Relaxed structures from a DFT study of the aqueous cleavage of the B-O bond of B(OH)2-OSi(OH)3 (a cluster model of borosilicate glass) by water (helped by NH3); 3 further explicit waters

They can include metastable forms and fragments. Learned potentials proposed many of the starting structures.

The reactants' complex (1 B, 16 H, 1 N, 10 O and 1 Si atoms, singlet), relaxed in B3LYP-D4 in a continuum of water:
29
pbc="F F F"
O 0.128 2.737 0.198
Si 0.73 1.33 -0.404
O 0.313 0.032 0.419
O 2.385 1.387 -0.46
O 0.228 1.326 -1.97
B -0.809 1.16 -2.844
O -1.916 0.393 -2.617
O -0.693 1.819 -4.052
O -1.938 -1.032 -0.313
N 1.433 -2.378 0.169
O 0.143 2.902 2.925
O -1.043 -3.619 -0.547
O 0.139 0.176 3.054
H 0.156 2.851 1.181
H -1.489 -2.743 -0.437
H 2.786 2.149 -0.905
H -1.943 -0.103 -1.76
H -1.44 1.648 -4.644
H -2.65 -0.801 0.303
H -1.094 -0.612 0.059
H 1.852 -2.695 1.049
H 0.624 -2.988 -0.076
H 1.066 -1.375 0.27
H 0.183 1.926 3.098
H 0.975 3.256 3.275
H 2.14 -2.427 -0.572
H -1.443 -4.194 0.123
H 0.95 -0.207 3.42
H 0.229 0.084 2.058

The products' complex (1 B, 16 H, 1 N, 10 O and 1 Si atoms, singlet), relaxed in B3LYP-D4 in a continuum of water:
29
pbc="F F F"
O 0.579 -0.608 -2.396
Si -0.047 0.655 -1.489
O -1.675 0.395 -1.548
O 0.258 2.033 -2.314
O 0.537 0.612 -0.001
B 1.128 -2.744 0.377
O 0.398 -2.849 -0.789
O 1.299 -3.927 1.065
O 1.515 2.73 1.221
N -1.272 -0.122 1.85
O 0.782 4.277 -0.888
O 1.653 -1.586 0.863
O -2.246 -1.963 -0.147
H 1.518 -0.555 -2.631
H -1.998 -0.425 -1.111
H 0.42 2.87 -1.804
H 0.471 -2.069 -1.389
H 1.764 -3.803 1.906
H 0.993 2.846 2.029
H 1.145 1.904 0.783
H -1.795 -0.869 1.357
H -0.538 0.249 1.165
H -1.914 0.625 2.131
H -0.021 4.778 -0.681
H 1.037 3.83 -0.039
H -0.819 -0.509 2.683
H 1.29 -0.737 0.459
H -3.009 -2.542 -0.293
H -1.453 -2.494 -0.371

An intermediate (1 B, 16 H, 1 N, 10 O and 1 Si atoms, singlet), relaxed in B3LYP-D4 in a continuum of water:
29
pbc="F F F"
O 2.334 1.462 -1.198
Si 0.779 1.356 -0.702
O -0.219 1.066 -1.964
O 0.326 2.875 -0.21
O 0.583 0.319 0.504
B 0.687 -1.089 0.886
O -0.38 -1.321 1.879
O 2.045 -1.294 1.447
O 0.459 -2.024 -0.248
N -2.617 -0.101 0.77
O 3.893 -0.556 -0.345
O -2.239 2.728 0.865
O -1.623 -1.226 -1.69
H 2.947 0.721 -0.94
H -0.77 0.243 -1.948
H 0.934 3.354 0.373
H -0.483 -2.264 2.072
H -0.865 -1.661 -1.2
H 1.243 -2.081 -0.812
H 2.162 -2.208 1.743
H -2.558 -0.439 -0.206
H -3.519 -0.368 1.175
H -2.512 0.937 0.794
H 3.254 -0.909 0.335
H 3.989 -1.266 -0.998
H -2.846 3.215 0.286
H -1.345 2.881 0.482
H -1.83 -0.559 1.297
H -1.829 -1.792 -2.447
